Relaxed crystal structures

K3HS (P21/m), relaxed in r2SCAN+rVV10:
{"group": "P2_1/m", "cell": {"a": 8.129, "b": 4.384, "c": 8.211, "beta": 97.17}, "sites": [["K", "2e", 0.0988, 0.25, 0.3236], ["K", "2e", 0.3139, 0.25, 0.9625], ["K", "2e", 0.6171, 0.25, 0.3814], ["H", "2e", 0.143, 0.25, 0.66], ["S", "2e", 0.6411, 0.25, 0.7723]]}

KSH (P21/m), relaxed in r2SCAN+rVV10:
{"group": "P2_1/m", "cell": {"a": 8.469, "b": 4.91, "c": 4.28, "beta": 130.92}, "sites": [["K", "2e", 0.2624, 0.25, -0.0004], ["S", "2e", 0.7583, 0.25, 0.515], ["H", "2e", 0.8954, 0.25, 0.9314]]}

K3ZnH5 (I4/mcm), relaxed in r2SCAN+rVV10:
{"group": "I4/mcm", "cell": {"a": 7.385, "c": 11.066}, "sites": [["K", "4a", 0, 0, 0.25], ["K", "8h", 0.6782, 0.1782, 0], ["Zn", "4b", 0, 0.5, 0.25], ["H", "4c", 0, 0, 0], ["H", "16l", 0.1264, 0.6264, 0.1619]]}

K3BeH5 (I4/mcm), relaxed in r2SCAN+rVV10:
{"group": "I4/mcm", "cell": {"a": 7.247, "c": 10.597}, "sites": [["K", "4a", 0, 0, 0.25], ["K", "8h", 0.6773, 0.1773, 0], ["Be", "4b", 0, 0.5, 0.25], ["H", "4c", 0, 0, 0], ["H", "16l", 0.1157, 0.6157, 0.1694]]}

K4H3(BH4) (R3m), relaxed in r2SCAN+rVV10:
{"group": "R3m", "cell": {"a": 4.239, "c": 40.031}, "sites": [["B", "3a", 0, 0, 0], ["K", "3a", 0, 0, 0.1273], ["K", "3a", 0, 0, 0.3838], ["K", "3a", 0, 0, 0.6159], ["K", "3a", 0, 0, 0.8711], ["H", "3a", 0, 0, 0.2437], ["H", "3a", 0, 0, 0.4995], ["H", "3a", 0, 0, 0.7558], ["H", "3a", 0, 0, 0.0306], ["H", "9b", 0.1566, -0.1566, -0.0098]]}

KSeH (P21/m), relaxed in r2SCAN+rVV10:
{"group": "P2_1/m", "cell": {"a": 8.786, "b": 5.124, "c": 4.404, "beta": 131.2}, "sites": [["K", "2e", 0.2558, 0.25, 0.0057], ["Se", "2e", 0.7502, 0.25, 0.4937], ["H", "2e", 0.8931, 0.25, 0.9377]]}

K4MgH6 (R-3c), relaxed in r2SCAN+rVV10:
{"group": "R-3c", "cell": {"a": 10.28, "c": 12.923}, "sites": [["Mg", "6b", 0, 0, 0], ["K", "6a", 0, 0, 0.25], ["K", "18e", 0.3681, 0, 0.25], ["H", "36f", 0.1714, 0.0226, 0.0918]]}

K3MgH5 (I4/mcm), relaxed in r2SCAN+rVV10:
{"group": "I4/mcm", "cell": {"a": 7.423, "c": 11.852}, "sites": [["K", "4a", 0, 0, 0.25], ["K", "8h", 0.6785, 0.1785, 0], ["Mg", "4b", 0, 0.5, 0.25], ["H", "4c", 0, 0, 0], ["H", "16l", 0.137, 0.637, 0.1542]]}

K3BeH5 (P63mc), relaxed in r2SCAN+rVV10:
{"group": "P6_3mc", "cell": {"a": 7.358, "c": 6.086}, "sites": [["K", "6c", 0.1738, -0.1738, 0.25], ["Be", "2b", "1/3", "2/3", 0.6966], ["H", "2a", 0, 0, -0.0017], ["H", "2b", "1/3", "2/3", 0.9367], ["H", "6c", 0.4396, -0.4396, 0.607]]}

K3BeH5 (Pnma), relaxed in r2SCAN+rVV10:
{"group": "Pnma", "cell": {"a": 7.445, "b": 10.858, "c": 7.241}, "sites": [["K", "4c", 0.4645, 0.25, 0.1083], ["K", "8d", 0.2739, 0.0619, 0.7196], ["Be", "4c", 0.0188, 0.25, 0.9776], ["H", "4b", 0, 0, 0.5], ["H", "4c", 0.8319, 0.25, 0.0378], ["H", "4c", 0.0215, 0.25, 0.7764], ["H", "8d", 0.1079, 0.1407, 0.0472]]}
